Relaxed point defects in Ag2Mo2O7 (P21/c)

Each is one defect in a periodic cell, named by the atoms that it adds and removes. Nearby atoms may have rearranged, and its site needn't be the most stable one. Unless it was free, the lattice is the bulk crystal's, which may come from another functional.

One O vacancy (Ag24Mo24O83, charge +2), loosely relaxed in r2SCAN:
131
Lattice="-8.8825 0 7.4154 -9.4169 0 -7.3644 0 -13.1524 0" pbc="T T T"
Ag -9.893 -5.355 -6.639
Mo -9.858 -1.657 -6.538
O -8.927 -12.692 -6.126
O -10.234 -8.186 -6.1
O -7.659 -4.945 -5.667
Mo -7.024 -6.469 -5.105
O -11.305 -6.012 -4.784
O -10.008 -1.765 -4.8
Ag -7.563 -10.01 -4.471
Mo -10.41 -8.174 -4.359
O -7.041 -1.111 -4.45
Ag -10.335 -11.904 -4.339
O -12.172 -8.409 -4.152
O -8.603 -7.142 -4.245
O -6.068 -8.353 -4.137
Ag -8.102 -3.095 -3.88
O -9.693 -9.69 -3.841
Ag -13.509 -10.136 -3.451
O -11.978 -3.439 -3.382
O -5.789 -3.441 -3.331
O -9.479 -4.701 -3.137
O -13.018 -6.004 -3.036
O -6.91 -5.941 -3.016
Ag -11.338 -1.192 -2.987
Ag -5.108 -1.234 -3.043
Mo -5.095 -4.962 -2.868
Mo -11.252 -4.94 -2.896
O -8.75 -12.918 -2.843
O -14.581 -12.21 -2.841
O -5.495 -11.773 -2.558
O -4.202 -7.157 -2.498
O -10.331 -7.124 -2.503
O -11.699 -11.449 -2.429
Mo -14.587 -6.686 -2.182
Mo -8.49 -6.605 -2.163
O -15.155 -1.609 -2.018
O -2.932 -1.541 -2.028
O -13.944 -8.227 -1.652
O -7.873 -8.11 -1.575
Mo -2.206 -0.058 -1.488
Mo -14.562 -0.078 -1.443
Mo -8.292 -12.805 -1.208
O -11.38 -4.959 -1.155
O -5.235 -4.994 -1.121
O -6.712 -0.672 -1.139
O -12.694 -0.529 -1.146
Mo -5.478 -11.541 -0.846
O -7.497 -11.215 -0.769
O -14.586 -5.713 -0.754
O -8.503 -5.58 -0.759
Mo -11.857 -11.543 -0.692
Ag -11.716 -7.849 -0.667
Ag -5.63 -7.732 -0.664
O -2.345 -5.696 -0.739
O -10.016 -12.531 -0.568
O -3.833 -12.495 -0.646
O -4.893 -9.963 -0.554
O -16.122 -12.614 -0.535
O -1.343 -11.363 -0.411
O -13.615 -11.329 -0.42
Ag -15.652 -3.626 -0.174
O -11.095 -10.097 -0.102
Ag -3.449 -3.603 -0.144
Ag -9.565 -3.654 -0.025
O -17.166 -10.086 0.136
O -13.316 -3.182 0.086
Ag -14.845 -9.503 0.204
Ag -8.815 -9.469 0.186
Ag -2.603 -9.545 0.242
O -1.163 -3.109 0.221
O -7.217 -3.182 0.385
O -10.832 -1.847 0.421
O -4.765 -1.791 0.5
O -8.395 -0.702 0.53
O -16.967 -1.892 0.61
O -14.405 -0.712 0.636
O -2.207 -0.6 0.643
Ag -12.715 -5.403 0.744
Mo -12.626 -1.722 0.695
O -9.873 -7.472 0.828
O -3.721 -7.536 0.832
Ag -6.602 -5.409 0.756
Mo -6.538 -1.642 0.752
O -15.927 -7.49 0.906
O -5.625 -12.481 1.004
O -11.752 -12.668 1.212
O -6.95 -8.268 1.209
O -13.055 -8.208 1.283
Mo -3.793 -13.067 1.459
Mo -9.955 -0.042 1.528
Mo -15.968 -0.108 1.551
O -4.347 -4.984 1.693
O -10.48 -4.977 1.778
O -3.174 -11.541 2.019
O -15.318 -11.739 2.126
O -9.216 -11.712 2.058
Mo -3.724 -6.517 2.238
Mo -9.834 -6.52 2.275
O -12.724 -1.859 2.428
O -6.693 -1.441 2.484
O -14.072 -5.977 2.639
O -7.992 -6.048 2.58
O -9.902 -1.065 2.917
O -3.843 -0.888 2.879
Ag -13.043 -11.904 2.968
Mo -13.175 -8.205 3.032
Mo -7.088 -8.239 2.96
Ag -7.056 -11.991 3.098
O -11.391 -7.203 3.145
O -5.306 -7.201 3.078
O -8.863 -8.437 3.188
O -12.5 -9.724 3.536
O -6.39 -9.744 3.464
Ag -4.867 -3.014 3.49
Ag -10.921 -3.084 3.555
O -8.592 -3.496 3.948
Ag -10.149 -10.13 3.956
O -6.123 -4.797 4.228
O -12.202 -4.773 4.317
O -9.676 -6.018 4.379
O -11.115 -12.2 4.523
Mo -7.896 -4.996 4.48
Ag -7.992 -1.32 4.473
O -7.008 -7.192 4.862
O -8.292 -11.339 5.074
Mo -11.245 -6.678 5.253
O -10.612 -8.219 5.777
O -8.025 -4.964 6.225
O -9.31 -0.566 6.277
Ag -8.352 -7.859 6.742
Mo -8.44 -11.524 6.798

One O vacancy (Ag24Mo24O83, charge +1, atomic moments summing to 0.9 μB), loosely relaxed in r2SCAN:
131
Lattice="-8.8825 0 7.4154 -9.4169 0 -7.3644 0 -13.1524 0" pbc="T T T"
Ag -9.895 -5.352 -6.646
Mo -9.865 -1.663 -6.564
O -8.932 -12.69 -6.119
O -10.249 -8.18 -6.117
O -7.655 -4.941 -5.678
Mo -7.024 -6.467 -5.119
O -11.307 -6.003 -4.793
O -10.012 -1.811 -4.832
Ag -7.565 -10.014 -4.457
O -7.035 -1.113 -4.455
Mo -10.413 -8.168 -4.378
Ag -10.301 -11.926 -4.293
O -8.607 -7.134 -4.259
O -12.173 -8.397 -4.159
O -6.074 -8.349 -4.147
O -9.692 -9.682 -3.858
Ag -8.105 -3.086 -3.901
Ag -13.502 -10.131 -3.451
O -11.984 -3.435 -3.385
O -5.79 -3.442 -3.338
O -9.479 -4.694 -3.149
O -13.014 -6 -3.035
O -6.911 -5.935 -3.027
Ag -11.309 -1.197 -2.961
Ag -5.111 -1.227 -3.036
Mo -5.094 -4.96 -2.876
Mo -11.252 -4.931 -2.901
O -14.577 -12.173 -2.826
O -8.896 -0.091 -2.798
O -5.433 -11.716 -2.56
O -4.206 -7.159 -2.51
O -10.329 -7.116 -2.514
O -11.692 -11.377 -2.405
Mo -14.587 -6.68 -2.182
Mo -8.491 -6.6 -2.175
O -15.166 -1.577 -2.024
O -2.928 -1.562 -2.025
O -13.95 -8.22 -1.653
O -7.871 -8.105 -1.591
Mo -2.246 -0.063 -1.467
Mo -14.55 -0.053 -1.437
Mo -8.344 -12.945 -1.209
O -11.37 -4.951 -1.16
O -5.226 -4.992 -1.13
O -12.703 -0.534 -1.147
O -6.496 -0.524 -1.016
Mo -5.576 -11.595 -0.844
O -14.586 -5.708 -0.753
O -8.501 -5.576 -0.77
Mo -11.829 -11.492 -0.669
O -7.49 -11.279 -0.741
Ag -11.719 -7.794 -0.669
Ag -5.625 -7.788 -0.689
O -2.348 -5.7 -0.749
O -3.849 -12.539 -0.606
O -16.124 -12.604 -0.525
O -10.087 -12.463 -0.495
O -13.613 -11.367 -0.388
O -1.345 -11.343 -0.409
O -4.962 -10.033 -0.425
Ag -15.662 -3.6 -0.209
Ag -3.437 -3.604 -0.156
O -11.158 -10.009 -0.065
Ag -9.522 -3.626 -0.024
O -17.165 -10.087 0.129
O -13.348 -3.188 0.064
Ag -2.658 -9.567 0.239
Ag -14.842 -9.535 0.207
Ag -8.801 -9.522 0.163
O -1.151 -3.118 0.173
O -7.145 -3.148 0.29
O -10.869 -1.873 0.393
O -8.456 -0.801 0.475
O -16.964 -1.879 0.596
O -4.692 -1.821 0.586
O -14.419 -0.714 0.638
Ag -12.711 -5.373 0.746
Ag -6.603 -5.4 0.734
Mo -12.649 -1.731 0.687
Mo -6.462 -1.617 0.72
O -2.175 -0.587 0.656
O -9.845 -7.484 0.825
O -3.733 -7.523 0.826
O -15.93 -7.489 0.894
O -5.555 -12.463 1.129
O -6.953 -8.236 1.207
O -11.78 -12.688 1.26
O -13.068 -8.188 1.268
Mo -3.756 -13.015 1.503
Mo -15.976 -0.107 1.547
Mo -9.975 -0.047 1.512
O -4.354 -4.977 1.694
O -10.472 -4.988 1.753
O -3.083 -11.501 2.046
O -15.336 -11.735 2.131
O -9.198 -11.747 2.077
Mo -3.729 -6.508 2.233
Mo -9.828 -6.527 2.267
O -12.745 -1.888 2.419
O -6.716 -1.426 2.45
O -14.073 -5.975 2.628
O -7.988 -6.039 2.579
O -9.913 -1.111 2.877
O -3.793 -0.844 2.927
Ag -13.048 -11.917 2.971
Mo -13.179 -8.197 3.015
Mo -7.088 -8.229 2.954
Ag -7.04 -11.993 3.087
O -11.39 -7.201 3.133
O -5.304 -7.191 3.081
O -8.863 -8.433 3.19
O -6.382 -9.732 3.448
O -12.495 -9.714 3.507
Ag -10.929 -3.085 3.545
Ag -4.875 -2.968 3.495
Ag -10.143 -10.151 3.941
O -8.589 -3.492 3.956
O -6.121 -4.787 4.229
O -12.201 -4.779 4.302
O -9.677 -6.019 4.373
Ag -8.013 -1.283 4.444
O -11.121 -12.202 4.545
Mo -7.893 -4.992 4.477
O -7.007 -7.186 4.86
O -8.295 -11.346 5.071
Mo -11.244 -6.68 5.241
O -10.621 -8.222 5.769
O -8.026 -4.974 6.222
O -9.323 -0.551 6.279
Ag -8.359 -7.874 6.73
Mo -8.45 -11.528 6.795

One Ag vacancy (Ag23Mo24O84, charge -1), loosely relaxed in r2SCAN:
131
Lattice="-8.8825 0 7.4154 -9.4169 0 -7.3644 0 -13.1524 0" pbc="T T T"
Ag -9.914 -5.321 -6.65
Mo -9.83 -1.607 -6.622
O -8.913 -12.625 -6.314
O -10.245 -8.267 -6.13
O -7.653 -4.97 -5.701
Mo -7.043 -6.503 -5.145
O -9.95 -1.68 -4.891
O -11.294 -5.999 -4.81
O -7.097 -0.937 -4.507
Mo -10.399 -8.207 -4.381
O -8.621 -7.146 -4.284
O -6.085 -8.416 -4.176
O -12.183 -8.379 -4.149
Ag -8.141 -2.98 -3.869
O -9.698 -9.653 -3.796
Ag -13.417 -10.183 -3.471
Ag -7.447 -10.195 -3.541
O -11.932 -3.446 -3.452
O -5.82 -3.457 -3.446
O -9.443 -4.726 -3.161
O -13.005 -5.973 -3.027
O -6.902 -5.977 -3.049
Ag -11.281 -1.178 -2.976
Ag -5.22 -1.207 -2.986
O -14.5 -12.223 -2.864
O -8.387 -12.245 -2.851
Mo -5.114 -4.955 -2.933
Mo -11.216 -4.936 -2.921
O -5.58 -11.526 -2.492
O -4.223 -7.152 -2.533
O -10.322 -7.108 -2.503
O -11.689 -11.492 -2.431
Mo -14.577 -6.643 -2.171
Mo -8.483 -6.626 -2.183
O -15.107 -1.61 -1.994
O -9.098 -1.602 -2.006
O -2.972 -1.613 -2.026
O -13.953 -8.17 -1.617
O -7.86 -8.152 -1.63
Mo -8.442 -0.075 -1.455
Mo -2.33 -0.079 -1.497
Mo -14.497 -0.067 -1.446
O -11.354 -4.908 -1.176
O -5.246 -4.945 -1.186
O -12.661 -0.564 -1.094
O -6.599 -0.582 -1.135
O -2.377 -5.662 -0.79
O -14.578 -5.641 -0.753
O -8.471 -5.619 -0.771
Mo -11.785 -11.524 -0.712
Mo -5.699 -11.538 -0.744
Ag -11.713 -7.813 -0.671
Ag -5.612 -7.813 -0.682
O -16.07 -12.563 -0.617
O -3.913 -12.567 -0.638
O -10.006 -12.546 -0.576
O -1.361 -11.323 -0.567
O -7.464 -11.324 -0.481
O -13.563 -11.347 -0.438
O -17.171 -10.048 -0.218
O -11.081 -10.018 -0.179
O -4.984 -10.039 -0.237
Ag -15.618 -3.562 -0.175
Ag -3.428 -3.573 -0.191
Ag -9.519 -3.548 -0.185
Ag -8.778 -9.589 0.224
O -7.207 -3.111 0.247
O -1.146 -3.093 0.199
Ag -14.876 -9.603 0.252
Ag -2.659 -9.619 0.271
O -13.305 -3.125 0.265
O -16.944 -1.853 0.524
O -4.723 -1.827 0.525
O -10.831 -1.832 0.555
O -2.174 -0.548 0.609
Ag -12.683 -5.354 0.739
Ag -6.583 -5.339 0.737
O -14.398 -0.615 0.657
O -8.294 -0.597 0.657
O -9.82 -7.502 0.833
O -3.724 -7.516 0.82
Mo -12.604 -1.623 0.787
Mo -6.494 -1.612 0.766
O -15.932 -7.509 0.857
O -5.63 -12.613 1.133
O -11.706 -12.605 1.215
O -6.943 -8.209 1.236
O -13.06 -8.207 1.251
Mo -15.993 -13.092 1.486
Mo -9.869 -13.083 1.518
Mo -3.751 -13.04 1.464
O -10.448 -4.979 1.71
O -4.343 -4.986 1.69
O -3.255 -11.464 1.941
O -15.366 -11.556 2.028
O -9.241 -11.549 2.06
Mo -3.712 -6.519 2.237
Mo -9.821 -6.511 2.255
O -12.749 -1.651 2.533
O -6.622 -1.641 2.515
O -14.082 -6.015 2.596
O -7.984 -6.008 2.581
O -9.854 -0.937 2.931
O -3.705 -0.86 2.9
Ag -13.129 -11.925 3.004
Ag -6.968 -11.931 2.993
Mo -13.198 -8.204 2.996
Mo -7.077 -8.202 2.982
O -11.395 -7.18 3.111
O -5.294 -7.166 3.1
O -8.851 -8.409 3.22
O -12.481 -9.7 3.504
O -6.362 -9.695 3.492
Ag -10.922 -3.001 3.528
Ag -4.798 -2.973 3.503
Ag -10.158 -10.165 3.927
O -8.612 -3.463 3.956
O -12.224 -4.759 4.239
O -6.131 -4.744 4.228
O -9.689 -5.996 4.353
Ag -7.956 -1.221 4.421
O -11.234 -12.236 4.498
Mo -7.899 -4.959 4.469
O -8.312 -11.56 4.903
O -7 -7.145 4.87
Mo -11.264 -6.661 5.21
O -10.643 -8.192 5.76
O -8.042 -4.953 6.215
O -9.386 -0.579 6.214
Mo -8.474 -11.551 6.653
Ag -8.406 -7.812 6.737

One Mo vacancy (Ag24Mo23O84, charge -6), loosely relaxed in r2SCAN:
131
Lattice="-8.8825 0 7.4154 -9.4169 0 -7.3644 0 -13.1524 0" pbc="T T T"
Ag -9.885 -5.32 -6.638
Mo -9.866 -1.668 -6.634
O -9.052 -12.659 -6.211
O -10.249 -8.105 -6.211
O -7.594 -4.912 -5.729
Mo -7.005 -6.444 -5.167
O -10.038 -1.86 -4.914
O -11.294 -5.958 -4.846
Ag -10.164 -11.987 -4.471
Mo -10.402 -8.109 -4.46
O -8.588 -7.086 -4.352
O -7.234 -0.943 -4.407
O -12.168 -8.388 -4.216
O -6.064 -8.359 -4.202
O -9.633 -9.587 -3.956
Ag -8.17 -2.973 -3.832
Ag -7.422 -10.188 -3.435
O -5.87 -3.418 -3.363
Ag -12.713 -10.442 -3.281
O -11.917 -3.403 -3.346
Ag -14.168 -2.712 -3.27
O -9.442 -4.734 -3.178
O -6.905 -5.957 -3.068
O -12.961 -5.973 -3.034
Ag -5.218 -1.134 -3.015
O -14.491 -12.2 -2.909
Mo -11.222 -4.929 -2.875
Mo -5.124 -4.911 -2.902
Ag -11.341 -1.046 -2.868
O -11.366 -11.999 -2.8
O -8.377 -12.256 -2.726
O -10.314 -7.083 -2.6
O -5.589 -11.452 -2.487
O -4.228 -7.119 -2.509
Mo -14.549 -6.636 -2.189
Mo -8.513 -6.596 -2.244
O -2.934 -1.661 -1.98
O -9.012 -1.727 -1.93
O -15.275 -1.392 -1.794
O -14.002 -8.2 -1.665
O -7.891 -8.171 -1.716
Mo -2.311 -0.077 -1.522
Mo -14.371 -12.905 -1.32
Mo -8.435 -0.158 -1.346
O -5.269 -4.968 -1.163
O -11.305 -4.904 -1.138
O -6.514 -0.576 -1.143
O -12.788 -0.718 -0.941
Ag -9.227 -9.673 -0.822
Ag -12.382 -9.284 -0.787
Ag -5.615 -7.919 -0.763
O -14.52 -5.671 -0.754
O -8.466 -5.605 -0.827
O -3.908 -12.571 -0.694
Mo -5.715 -11.576 -0.727
O -2.439 -5.608 -0.719
O -1.398 -11.404 -0.579
O -16.219 -12.582 -0.478
Ag -15.539 -3.329 -0.476
O -9.891 -12.736 -0.425
O -13.983 -11.406 -0.417
O -7.448 -11.351 -0.433
O -5.005 -10.077 -0.16
O -17.289 -10.028 -0.172
Ag -9.469 -3.507 -0.23
Ag -3.432 -3.506 -0.249
O -1.096 -3.157 0.077
O -10.927 -10.272 0.218
O -7.126 -3.223 0.213
Ag -2.65 -9.676 0.293
O -13.343 -3.195 0.301
Ag -15.01 -9.663 0.494
O -4.686 -1.799 0.48
O -10.873 -1.948 0.613
O -16.971 -1.844 0.611
O -2.203 -0.651 0.613
Ag -12.645 -5.412 0.721
Ag -6.585 -5.432 0.705
O -8.136 -0.712 0.703
O -15.874 -7.477 0.845
O -3.737 -7.514 0.801
Mo -12.63 -1.682 0.834
Mo -6.491 -1.702 0.804
O -9.883 -7.121 0.852
O -14.468 -0.629 0.872
O -5.647 -12.658 1.136
O -6.94 -7.855 1.18
O -12.995 -7.958 1.276
Mo -3.793 -13.129 1.424
Mo -9.935 -13.106 1.547
Mo -16.039 -13.123 1.561
O -11.712 -12.835 1.574
O -4.331 -4.979 1.645
O -3.272 -11.521 1.839
O -10.491 -4.702 1.893
O -15.508 -11.544 2.138
Ag -10.2 -9.594 2.071
O -9.145 -11.694 2.17
Mo -3.702 -6.493 2.202
Mo -9.846 -6.268 2.32
O -6.491 -1.864 2.537
O -14.066 -5.922 2.639
O -12.845 -1.811 2.592
O -8.011 -5.782 2.662
Mo -7.097 -8.077 2.915
O -9.64 -1.099 2.88
O -3.763 -0.884 2.885
Ag -6.916 -11.911 2.993
Ag -13.142 -11.838 3.027
Mo -13.171 -8.098 3.006
O -5.274 -7.11 3.095
O -8.878 -8.206 3.17
O -11.391 -7.029 3.179
O -6.465 -9.63 3.257
O -12.445 -9.612 3.418
Ag -10.882 -2.9 3.586
O -8.554 -3.379 4.243
O -12.239 -4.681 4.314
O -6.077 -4.714 4.305
O -11.226 -12.339 4.433
Ag -7.823 -1.096 4.416
O -9.689 -5.888 4.479
Mo -7.851 -4.915 4.574
O -6.99 -7.134 4.823
O -8.266 -11.551 4.918
Mo -11.263 -6.599 5.271
O -10.659 -8.113 5.837
O -9.379 -0.589 6.23
O -7.946 -5.077 6.323
Mo -8.47 -11.58 6.632
Ag -8.352 -7.818 6.668

One Mo vacancy (Ag24Mo23O84, charge -5, atomic moments summing to 0.9 μB), loosely relaxed in r2SCAN:
131
Lattice="-8.8825 0 7.4154 -9.4169 0 -7.3644 0 -13.1524 0" pbc="T T T"
Ag -9.897 -5.333 -6.641
Mo -9.864 -1.653 -6.594
O -9.029 -12.643 -6.199
O -10.258 -8.162 -6.178
O -7.616 -4.926 -5.738
Mo -7.016 -6.449 -5.178
O -10.038 -1.777 -4.863
O -11.289 -5.979 -4.839
Ag -10.148 -11.973 -4.475
Mo -10.403 -8.14 -4.43
O -8.597 -7.106 -4.353
O -7.209 -0.934 -4.398
O -12.168 -8.402 -4.19
O -6.053 -8.37 -4.225
O -9.645 -9.612 -3.898
Ag -8.175 -2.967 -3.825
Ag -7.394 -10.185 -3.428
O -5.876 -3.421 -3.378
Ag -12.759 -10.475 -3.251
O -11.916 -3.402 -3.34
Ag -14.194 -2.733 -3.299
O -9.45 -4.739 -3.182
O -6.91 -5.962 -3.087
O -12.972 -5.964 -3.044
Ag -5.208 -1.149 -3.003
O -14.471 -12.17 -2.917
Mo -11.226 -4.93 -2.88
Mo -5.127 -4.914 -2.921
O -11.392 -12.014 -2.812
Ag -11.344 -1.035 -2.809
O -8.378 -12.244 -2.713
O -10.306 -7.097 -2.587
O -5.569 -11.455 -2.466
O -4.223 -7.128 -2.53
Mo -14.566 -6.634 -2.203
Mo -8.505 -6.606 -2.244
O -9.038 -1.71 -1.932
O -2.945 -1.666 -1.948
O -15.268 -1.371 -1.806
O -13.988 -8.192 -1.697
O -7.862 -8.168 -1.72
Mo -2.314 -0.085 -1.488
Mo -14.37 -12.896 -1.327
Mo -8.429 -0.156 -1.337
O -5.27 -4.974 -1.181
O -11.303 -4.913 -1.144
O -6.515 -0.58 -1.126
O -12.777 -0.695 -0.971
Ag -9.178 -9.73 -0.855
Ag -12.411 -9.272 -0.801
Ag -5.59 -7.909 -0.766
O -14.531 -5.673 -0.769
O -8.459 -5.608 -0.834
O -3.904 -12.567 -0.651
Mo -5.699 -11.569 -0.708
O -2.437 -5.603 -0.742
O -1.391 -11.407 -0.562
O -16.212 -12.586 -0.472
Ag -15.553 -3.312 -0.495
O -9.891 -12.721 -0.434
O -13.988 -11.395 -0.419
O -7.435 -11.348 -0.416
Ag -3.443 -3.505 -0.251
O -17.284 -10.025 -0.196
Ag -9.465 -3.514 -0.222
O -4.991 -10.07 -0.145
O -10.946 -10.262 0.127
O -7.126 -3.214 0.227
O -1.113 -3.152 0.168
Ag -2.644 -9.674 0.271
O -13.346 -3.181 0.272
Ag -15.026 -9.67 0.511
O -4.685 -1.79 0.516
O -10.874 -1.935 0.593
O -16.972 -1.848 0.644
O -2.203 -0.627 0.647
Ag -12.654 -5.395 0.713
Ag -6.579 -5.427 0.697
O -8.144 -0.699 0.71
O -15.884 -7.484 0.834
O -3.718 -7.519 0.806
O -9.887 -7.129 0.837
Mo -12.63 -1.68 0.831
Mo -6.492 -1.695 0.817
O -14.45 -0.626 0.861
O -5.636 -12.647 1.168
O -12.986 -7.95 1.246
O -6.934 -7.862 1.161
Mo -9.942 -13.105 1.549
Mo -3.79 -13.119 1.467
Mo -16.019 -13.119 1.567
O -11.72 -12.833 1.564
O -4.319 -4.978 1.628
O -3.258 -11.512 1.903
O -10.481 -4.701 1.869
Ag -10.212 -9.589 1.984
O -15.484 -11.544 2.147
O -9.179 -11.672 2.164
Mo -3.701 -6.489 2.199
Mo -9.844 -6.268 2.302
O -14.078 -5.927 2.618
O -8.008 -5.792 2.649
O -12.831 -1.831 2.583
O -6.504 -1.849 2.551
Mo -7.099 -8.082 2.893
O -9.656 -1.088 2.886
O -3.73 -0.896 2.916
Ag -6.94 -11.904 2.994
Mo -13.163 -8.101 2.977
Ag -13.129 -11.848 3.051
O -8.879 -8.222 3.135
O -5.28 -7.102 3.081
O -6.457 -9.629 3.241
O -11.391 -7.028 3.16
O -12.428 -9.615 3.372
Ag -10.881 -2.905 3.594
O -8.56 -3.377 4.228
O -12.245 -4.682 4.291
O -6.085 -4.716 4.3
Ag -7.837 -1.094 4.427
O -11.232 -12.351 4.465
O -9.69 -5.893 4.455
Mo -7.863 -4.914 4.562
O -6.991 -7.138 4.816
O -8.271 -11.584 4.918
Mo -11.264 -6.602 5.253
O -10.65 -8.108 5.831
O -7.965 -5.076 6.31
O -9.384 -0.606 6.269
Mo -8.464 -11.584 6.635
Ag -8.371 -7.807 6.683

One interstitial O atom (Ag24Mo24O85, charge -2), loosely relaxed in r2SCAN:
133
Lattice="-8.8825 0 7.4154 -9.4169 0 -7.3644 0 -13.1524 0" pbc="T T T"
Ag -9.92 -5.369 -6.579
Mo -9.845 -1.616 -6.627
O -8.948 -12.589 -6.244
O -10.234 -8.213 -6.126
O -7.607 -4.991 -5.65
Mo -6.981 -6.524 -5.105
O -9.976 -1.601 -4.882
O -11.275 -6.039 -4.763
O -7.088 -0.944 -4.515
Ag -10.361 -11.904 -4.425
Mo -10.364 -8.198 -4.376
O -8.567 -7.184 -4.257
O -12.108 -8.429 -4.091
O -6.012 -8.428 -4.128
O -9.639 -9.706 -3.867
Ag -8.138 -3.043 -3.899
Ag -7.371 -10.184 -3.51
O -5.811 -3.464 -3.485
O -11.908 -3.449 -3.458
Ag -13.441 -10.179 -3.436
O -9.435 -4.785 -3.178
O -8.509 -12.352 -2.984
O -12.953 -5.987 -2.981
O -6.86 -5.998 -3.011
Ag -11.331 -1.234 -2.991
Ag -5.191 -1.228 -3.032
O -14.617 -12.322 -2.93
Mo -11.227 -4.957 -2.919
Mo -5.101 -4.943 -2.902
O -5.525 -11.689 -2.594
O -11.72 -11.509 -2.526
O -10.299 -7.152 -2.489
O -4.216 -7.13 -2.491
Mo -8.473 -6.636 -2.17
Mo -14.636 -6.67 -2.081
O -2.94 -1.622 -2.08
O -15.179 -1.66 -1.978
O -9.09 -1.687 -2.001
O -7.892 -8.181 -1.616
O -13.945 -8.156 -1.483
Mo -14.572 -0.108 -1.483
Mo -8.475 -0.126 -1.52
Mo -2.326 -0.093 -1.523
O -11.3 -4.902 -1.167
O -5.237 -4.843 -1.168
O -6.642 -0.666 -1.186
O -12.723 -0.578 -1.184
Mo -11.847 -11.564 -0.774
Mo -5.729 -11.601 -0.847
Ag -5.525 -7.808 -0.789
O -8.47 -5.614 -0.777
O -10.059 -12.596 -0.673
O -3.91 -12.598 -0.679
O -7.507 -11.421 -0.734
O -2.405 -5.687 -0.701
O -14.449 -5.572 -0.721
O -16.136 -12.583 -0.611
Ag -11.689 -7.76 -0.642
O -13.618 -11.362 -0.529
O -1.389 -11.321 -0.514
O -5.039 -10.082 -0.395
O -11.139 -10.07 -0.239
O -17.2 -10.048 -0.165
Ag -9.554 -3.612 -0.156
Ag -15.624 -3.592 -0.141
Ag -3.437 -3.619 -0.102
Ag -8.913 -9.579 0.095
Ag -14.87 -9.596 0.246
O -13.34 -3.11 0.19
Ag -2.704 -9.584 0.257
O -7.249 -3.147 0.29
O -1.151 -3.115 0.255
O -16.957 -1.834 0.549
O -10.858 -1.839 0.478
O -4.764 -1.85 0.486
O -14.419 -0.613 0.635
O -8.324 -0.572 0.606
O -2.216 -0.599 0.589
Mo -12.634 -1.629 0.738
Mo -6.536 -1.627 0.73
Ag -12.662 -5.336 0.759
Ag -6.593 -5.327 0.812
O -15.871 -7.537 0.907
O -9.823 -7.373 0.866
O -5.628 -12.595 1.045
O -3.709 -7.593 0.969
O -11.799 -12.642 1.099
O -6.653 -7.605 1.123
O -12.992 -8.249 1.296
Mo -9.932 -13.139 1.448
Mo -3.804 -13.084 1.416
Mo -15.988 -13.096 1.486
O -7.307 -10.083 1.605
O -4.334 -4.993 1.741
O -10.591 -4.936 1.813
O -15.368 -11.556 2.02
O -9.472 -11.587 2.035
O -3.176 -11.549 1.964
Mo -3.762 -6.534 2.35
Mo -9.785 -6.428 2.322
O -12.749 -1.693 2.481
O -6.667 -1.573 2.475
Mo -7.023 -8.627 2.561
O -14.033 -6.04 2.626
O -8.109 -5.701 2.639
O -3.801 -0.928 2.836
Ag -13.039 -11.9 2.946
O -9.898 -0.979 2.867
Ag -7.051 -11.922 3.01
Mo -13.119 -8.209 3.034
O -8.696 -8.258 3.177
O -11.35 -7.195 3.195
O -5.287 -7.143 3.235
Ag -10.919 -3.059 3.461
Ag -4.813 -3.018 3.453
O -12.409 -9.705 3.569
O -6.09 -9.492 3.809
Ag -10.061 -10.027 3.88
O -8.648 -3.36 4.075
O -12.21 -4.764 4.294
O -6.155 -4.64 4.302
Ag -7.99 -1.168 4.38
O -11.187 -12.239 4.49
O -9.69 -5.951 4.467
Mo -7.91 -4.86 4.575
O -8.363 -11.502 4.913
O -7.014 -6.926 5.194
Mo -11.246 -6.654 5.273
O -10.645 -8.208 5.793
O -8.097 -4.785 6.324
O -9.374 -0.569 6.255
Mo -8.503 -11.529 6.659
Ag -8.389 -7.787 6.762
